Relaxed surfaces of CaIn2Ti2Nb (P4/mmm)

Miller indices refer to the conventional cell with roughly a = 3.4 Å, c = 11.1 Å. A slab's termination, or an adsorbate's site, needn't be the most stable one. Unless it was free, the lattice is the bulk crystal's, which may come from another functional.

A (001) slab (4 Ca, 8 In, 4 Nb and 8 Ti atoms), relaxed in r2SCAN:
24
Lattice="4.811 0 0 0 9.6221 0 0 0 26.074" pbc="T T F"
Ca 2.406 2.212 7.628
Ca 0 5.024 7.628
In 0 2.404 9.711
In 2.406 4.854 9.733
In 0 7.283 9.918
In 2.406 9.539 9.897
Ti 2.406 2.405 11.498
Ti 0 4.837 11.545
Ti 0 0.014 11.565
Ti 2.406 7.202 11.611
Nb 2.406 0 13.037
Nb 0 2.406 12.975
Nb 2.406 4.811 13.037
Nb 0 7.215 13.1
Ti 2.406 2.42 14.464
Ti 0 4.785 14.529
Ti 0 9.608 14.51
Ti 2.406 7.217 14.576
In 2.406 0.083 16.177
In 0 2.339 16.157
In 2.406 4.768 16.342
In 0 7.218 16.363
Ca 0 4.598 18.446
Ca 2.406 7.41 18.447

A (001) slab (2 Ca, 4 In, 2 Nb and 4 Ti atoms), relaxed in r2SCAN with the first 4 atoms held:
12
Lattice="4.811 0 0 0 4.811 0 0 0 23.7737" pbc="T T F"
Nb 2.406 0 10.737
Nb 0 2.406 10.737
Ti 0 0 12.21
Ti 2.406 2.406 12.21
In 2.406 0 7.562
In 0 2.406 7.562
Ti 0 0 9.22
Ti 2.406 2.406 9.22
In 2.406 0 13.949
In 0 2.406 13.949
Ca 0 0 16.153
Ca 2.406 2.406 16.153
